Relaxed structures from a DFT study of the reaction Si (adatom) + Ga (top layer) → Si (top layer) + Ga (adatom) (an adatom's exchange into the top layer) on clean GaAs(110)

They can include metastable forms and reference structures, such as a clean host or a free molecule. Learned potentials proposed many of the starting structures, and made any amorphous part.

A slab (As30Ga30H12Si), relaxed in r2SCAN+rVV10 with the first 24 atoms held:
73
Lattice="11.9806 0 0 0 11.2954 0 0 0 22.5" pbc="T T F"
H 0 0.529 6.033
H 3.994 0.529 6.033
H 7.987 0.529 6.033
H 1.997 3.73 6
H 5.99 3.73 6
H 9.984 3.73 6
H 0 6.176 6.033
H 3.994 6.176 6.033
H 7.987 6.176 6.033
H 1.997 9.378 6
H 5.99 9.378 6
H 9.984 9.378 6
As 0 1.412 7.282
As 3.994 1.412 7.282
As 7.987 1.412 7.282
Ga 1.997 2.824 7.282
Ga 5.99 2.824 7.282
Ga 9.984 2.824 7.282
As 0 7.06 7.282
As 3.994 7.06 7.282
As 7.987 7.06 7.282
Ga 1.997 8.472 7.282
Ga 5.99 8.472 7.282
Ga 9.984 8.472 7.282
Ga 0.007 5.571 9.24
Ga 3.986 5.571 9.24
Ga 7.987 5.569 9.235
Ga 0.003 11.224 9.249
Ga 3.99 11.224 9.249
Ga 7.987 11.212 9.228
As 1.997 4.149 9.301
As 5.985 4.162 9.29
As 9.989 4.162 9.291
As 1.997 9.809 9.296
As 5.985 9.809 9.293
As 9.989 9.809 9.293
As 7.987 1.343 11.222
As 7.987 6.98 11.244
As 0.003 1.304 11.289
As 3.99 1.304 11.289
Ga 1.997 2.731 11.28
Ga 5.966 2.737 11.259
Ga 10.008 2.737 11.259
As 0.018 6.961 11.267
As 3.976 6.961 11.267
Ga 1.997 8.413 11.285
Ga 5.97 8.377 11.256
Ga 10.005 8.377 11.256
As 5.987 4.153 13.233
As 9.988 4.153 13.233
Ga 7.986 11.169 13.166
As 1.997 4.159 13.278
Ga 4 5.579 13.323
Ga 7.987 5.573 13.264
Ga 11.975 5.58 13.323
As 5.971 9.798 13.263
As 10.002 9.798 13.263
As 1.997 9.854 13.294
Ga 4.006 11.284 13.397
Ga 11.967 11.284 13.398
Ga 5.982 7.946 14.817
Ga 9.993 7.946 14.817
Ga 1.997 7.985 14.818
Ga 1.997 2.368 14.91
Ga 5.957 2.566 15.096
Ga 10.017 2.566 15.096
As 7.988 1.074 15.303
As 7.987 6.738 15.449
As 0.01 6.776 15.488
As 3.984 6.776 15.488
As 4.013 1.188 15.564
As 11.962 1.188 15.565
Si 7.987 3.329 16.289

A slab (As30Ga30H12Si), relaxed in r2SCAN+rVV10 with the first 24 atoms held:
73
Lattice="11.9806 0 0 0 11.2954 0 0 0 22.5" pbc="T T F"
H 0 0.529 6.033
H 3.994 0.529 6.033
H 7.987 0.529 6.033
H 1.997 3.73 6
H 5.99 3.73 6
H 9.984 3.73 6
H 0 6.176 6.033
H 3.994 6.176 6.033
H 7.987 6.176 6.033
H 1.997 9.378 6
H 5.99 9.378 6
H 9.984 9.378 6
As 0 1.412 7.282
As 3.994 1.412 7.282
As 7.987 1.412 7.282
Ga 1.997 2.824 7.282
Ga 5.99 2.824 7.282
Ga 9.984 2.824 7.282
As 0 7.06 7.282
As 3.994 7.06 7.282
As 7.987 7.06 7.282
Ga 1.997 8.472 7.282
Ga 5.99 8.472 7.282
Ga 9.984 8.472 7.282
Ga 3.993 5.569 9.235
Ga 7.994 5.571 9.24
Ga 11.973 5.571 9.24
Ga 3.993 11.211 9.228
Ga 7.991 11.223 9.249
Ga 11.977 11.223 9.249
As 9.984 4.149 9.301
As 1.992 4.162 9.29
As 5.995 4.162 9.29
As 1.991 9.808 9.293
As 5.996 9.808 9.293
As 9.984 9.808 9.296
As 3.993 1.344 11.221
As 3.993 6.98 11.244
As 7.99 1.303 11.289
As 11.977 1.303 11.289
Ga 1.972 2.737 11.259
Ga 6.015 2.737 11.259
Ga 9.984 2.729 11.28
As 8.004 6.96 11.268
As 11.964 6.96 11.268
Ga 1.976 8.378 11.257
Ga 6.011 8.377 11.257
Ga 9.984 8.412 11.286
As 5.992 4.15 13.235
As 1.993 4.15 13.234
Ga 3.995 11.178 13.172
As 9.983 4.157 13.278
Ga 0.007 5.576 13.323
Ga 3.993 5.57 13.262
Ga 7.979 5.576 13.324
As 1.981 9.8 13.264
As 6.007 9.799 13.264
As 9.984 9.853 13.295
Ga 0.014 11.283 13.399
Ga 7.973 11.282 13.398
Ga 1.988 7.946 14.817
Ga 5.999 7.945 14.816
Ga 9.984 7.984 14.818
Ga 9.983 2.366 14.91
Ga 1.969 2.562 15.098
Ga 6.018 2.562 15.1
As 3.992 1.069 15.315
As 3.993 6.735 15.447
As 7.997 6.775 15.488
As 11.971 6.775 15.488
As 0.02 1.189 15.566
As 7.966 1.188 15.565
Si 3.994 3.346 16.289

A slab (As30Ga30H12Si), relaxed in r2SCAN+rVV10 with the first 24 atoms held:
73
Lattice="11.9806 0 0 0 11.2954 0 0 0 22.5" pbc="T T F"
H 0 0.529 6.033
H 3.994 0.529 6.033
H 7.987 0.529 6.033
H 1.997 3.73 6
H 5.99 3.73 6
H 9.984 3.73 6
H 0 6.176 6.033
H 3.994 6.176 6.033
H 7.987 6.176 6.033
H 1.997 9.378 6
H 5.99 9.378 6
H 9.984 9.378 6
As 0 1.412 7.282
As 3.994 1.412 7.282
As 7.987 1.412 7.282
Ga 1.997 2.824 7.282
Ga 5.99 2.824 7.282
Ga 9.984 2.824 7.282
As 0 7.06 7.282
As 3.994 7.06 7.282
As 7.987 7.06 7.282
Ga 1.997 8.472 7.282
Ga 5.99 8.472 7.282
Ga 9.984 8.472 7.282
Ga 0 5.562 9.237
Ga 3.999 5.558 9.227
Ga 7.982 5.557 9.227
Ga 0 11.233 9.234
Ga 3.993 11.225 9.246
Ga 7.987 11.225 9.246
As 5.99 4.132 9.34
As 2 4.152 9.295
As 9.981 4.152 9.295
As 1.988 9.823 9.28
As 5.99 9.82 9.286
As 9.993 9.823 9.28
As 3.97 7.016 11.196
As 8.01 7.016 11.196
Ga 1.961 8.402 11.24
Ga 10.019 8.403 11.24
As 0 1.309 11.264
As 3.979 1.285 11.299
As 8.001 1.285 11.299
Ga 1.993 2.727 11.265
Ga 5.99 2.667 11.324
Ga 9.987 2.727 11.265
As 0 6.94 11.265
Ga 5.99 8.401 11.25
Ga 3.961 5.631 13.198
Ga 8.02 5.632 13.198
As 1.982 9.798 13.249
As 9.998 9.799 13.249
As 2.007 4.151 13.259
As 9.974 4.152 13.259
As 5.991 4.259 13.257
Ga 0 5.558 13.334
As 5.99 9.791 13.271
Ga 0 11.238 13.333
Ga 3.986 11.209 13.368
Ga 7.994 11.21 13.368
Ga 1.946 7.948 14.807
Ga 5.991 7.932 14.809
Ga 10.035 7.949 14.806
Ga 2.023 2.316 14.852
Ga 9.956 2.316 14.851
Ga 5.988 2.371 15.382
As 3.994 6.724 15.432
As 7.989 6.724 15.433
As 3.947 1.036 15.527
As 8.03 1.038 15.527
As -0.001 1.155 15.479
As 0 6.73 15.514
Si 5.988 4.745 15.68

A slab (As30Ga30H12Si), relaxed in r2SCAN+rVV10 with the first 24 atoms held:
73
Lattice="11.9806 0 0 0 11.2954 0 0 0 22.5" pbc="T T F"
H 0 0.529 6.033
H 3.994 0.529 6.033
H 7.987 0.529 6.033
H 1.997 3.73 6
H 5.99 3.73 6
H 9.984 3.73 6
H 0 6.176 6.033
H 3.994 6.176 6.033
H 7.987 6.176 6.033
H 1.997 9.378 6
H 5.99 9.378 6
H 9.984 9.378 6
As 0 1.412 7.282
As 3.994 1.412 7.282
As 7.987 1.412 7.282
Ga 1.997 2.824 7.282
Ga 5.99 2.824 7.282
Ga 9.984 2.824 7.282
As 0 7.06 7.282
As 3.994 7.06 7.282
As 7.987 7.06 7.282
Ga 1.997 8.472 7.282
Ga 5.99 8.472 7.282
Ga 9.984 8.472 7.282
Ga 0 5.561 9.226
Ga 7.987 5.561 9.226
Ga 0.017 11.22 9.244
Ga 3.993 11.229 9.25
Ga 7.971 11.22 9.244
As 9.984 4.15 9.278
As 2.007 4.151 9.307
As 5.98 4.151 9.307
Ga 3.994 5.582 9.253
As 2.007 9.809 9.297
As 5.98 9.809 9.297
As 9.984 9.833 9.275
Ga 9.984 2.674 11.203
As 0.001 7.009 11.214
As 7.986 7.009 11.213
Ga 9.984 8.433 11.246
As 0.02 1.291 11.277
As 3.993 1.252 11.321
As 7.967 1.291 11.277
Ga 2.011 2.711 11.276
Ga 5.976 2.711 11.276
As 3.993 6.994 11.284
Ga 1.993 8.42 11.293
Ga 5.994 8.42 11.293
As 9.984 4.103 13.117
Ga 8.041 5.53 13.152
Ga 11.927 5.53 13.153
As 9.984 9.93 13.23
As 1.986 4.163 13.255
As 6.001 4.163 13.255
Ga 3.993 5.55 13.286
As 1.924 9.783 13.361
As 6.063 9.783 13.361
Ga 3.994 11.159 13.427
Ga 8.007 0.088 13.462
Ga 11.961 0.089 13.462
Ga 9.985 8.094 14.725
Ga 1.968 2.35 14.877
Ga 6.017 2.35 14.876
Ga 2.021 7.878 14.881
Ga 5.966 7.878 14.881
Ga 9.982 3.058 15.326
As 8.143 6.698 15.359
As 11.826 6.698 15.36
As 3.993 1.175 15.506
As 3.994 6.641 15.539
As 8.09 1.368 15.555
As 11.877 1.368 15.556
Si 9.982 5.247 16.709

A slab (As30Ga30H12Si), relaxed in r2SCAN+rVV10 with the first 24 atoms held:
73
Lattice="11.9806 0 0 0 11.2954 0 0 0 25" pbc="T T F"
H 0 0.529 6.033
H 3.994 0.529 6.033
H 7.987 0.529 6.033
H 1.997 3.73 6
H 5.99 3.73 6
H 9.984 3.73 6
H 0 6.176 6.033
H 3.994 6.176 6.033
H 7.987 6.176 6.033
H 1.997 9.378 6
H 5.99 9.378 6
H 9.984 9.378 6
As 0 1.412 7.282
As 3.994 1.412 7.282
As 7.987 1.412 7.282
Ga 1.997 2.824 7.282
Ga 5.99 2.824 7.282
Ga 9.984 2.824 7.282
As 0 7.06 7.282
As 3.994 7.06 7.282
As 7.987 7.06 7.282
Ga 1.997 8.472 7.282
Ga 5.99 8.472 7.282
Ga 9.984 8.472 7.282
Ga 0.005 5.571 9.24
Ga 3.986 5.569 9.24
Ga 7.988 5.57 9.235
Ga 0.003 11.222 9.248
Ga 3.991 11.222 9.248
Ga 7.988 11.212 9.228
As 1.995 4.149 9.3
As 5.986 4.162 9.29
As 9.989 4.161 9.292
As 1.996 9.808 9.296
As 5.987 9.808 9.293
As 9.989 9.807 9.294
As 7.988 1.342 11.224
As 7.987 6.978 11.247
As 0.002 1.303 11.287
As 3.992 1.302 11.288
Ga 1.998 2.728 11.279
Ga 5.966 2.736 11.258
Ga 10.009 2.737 11.262
As 0.017 6.96 11.269
As 3.974 6.96 11.267
Ga 1.995 8.414 11.287
Ga 5.968 8.374 11.255
Ga 10.004 8.376 11.258
As 5.987 4.151 13.233
As 9.989 4.152 13.237
Ga 7.987 11.168 13.168
As 1.999 4.155 13.278
Ga 4 5.578 13.322
Ga 7.987 5.568 13.267
Ga 11.976 5.578 13.325
As 5.971 9.795 13.263
As 10.003 9.799 13.265
As 1.997 9.854 13.296
Ga 4.01 11.282 13.398
Ga 11.969 11.286 13.399
Ga 5.977 7.941 14.813
Ga 9.991 7.946 14.818
Ga 1.993 7.984 14.819
Ga 1.996 2.364 14.908
Ga 5.956 2.566 15.097
Ga 10.014 2.563 15.098
As 7.991 1.071 15.304
As 7.986 6.736 15.448
As 0.008 6.776 15.491
As 3.981 6.774 15.49
As 4.014 1.185 15.566
As 11.961 1.188 15.567
Si 7.984 3.32 16.301

A slab (As30Ga30H12Si), relaxed in r2SCAN+rVV10 with the first 24 atoms held:
73
Lattice="11.9806 0 0 0 11.2954 0 0 0 25" pbc="T T F"
H 0 0.529 6.033
H 3.994 0.529 6.033
H 7.987 0.529 6.033
H 1.997 3.73 6
H 5.99 3.73 6
H 9.984 3.73 6
H 0 6.176 6.033
H 3.994 6.176 6.033
H 7.987 6.176 6.033
H 1.997 9.378 6
H 5.99 9.378 6
H 9.984 9.378 6
As 0 1.412 7.282
As 3.994 1.412 7.282
As 7.987 1.412 7.282
Ga 1.997 2.824 7.282
Ga 5.99 2.824 7.282
Ga 9.984 2.824 7.282
As 0 7.06 7.282
As 3.994 7.06 7.282
As 7.987 7.06 7.282
Ga 1.997 8.472 7.282
Ga 5.99 8.472 7.282
Ga 9.984 8.472 7.282
Ga 3.99 5.567 9.229
Ga 7.996 5.571 9.241
Ga 11.974 5.58 9.247
Ga 3.99 11.209 9.22
Ga 7.997 11.219 9.244
As 1.989 4.162 9.295
As 5.994 4.163 9.29
As 9.987 4.153 9.3
As 1.989 9.808 9.292
As 5.997 9.812 9.288
As 9.985 9.801 9.304
Ga 11.975 11.224 9.253
As 3.987 1.314 11.217
Ga 6.002 2.699 11.228
As 3.996 6.998 11.227
As 0 1.302 11.294
As 7.997 1.302 11.277
Ga 1.985 2.727 11.26
Ga 9.99 2.731 11.275
As 7.997 6.954 11.276
As 11.965 6.974 11.279
Ga 1.975 8.397 11.27
Ga 6.019 8.389 11.252
Ga 9.974 8.421 11.312
As 5.981 4.095 13.216
Ga 3.994 5.555 13.2
Ga 4.006 11.237 13.243
As 2.001 4.13 13.251
As 9.99 4.169 13.266
Ga 0.023 5.572 13.32
Ga 7.97 5.555 13.325
As 1.997 9.824 13.278
As 6.003 9.815 13.253
As 9.969 9.883 13.326
Ga 0.016 0.003 13.419
Ga 7.946 0.028 13.408
Ga 1.957 7.957 14.808
Ga 6.061 7.965 14.796
Ga 9.99 7.987 14.817
Ga 9.962 2.398 14.916
Ga 2.076 2.549 15.148
Si 5.86 2.736 15.183
As 4.107 1.136 15.333
As 4.018 6.775 15.38
As 7.832 1.346 15.525
As 8.012 6.757 15.493
As 11.97 6.765 15.495
As 0.02 1.229 15.568
Ga 3.945 4.082 16.265
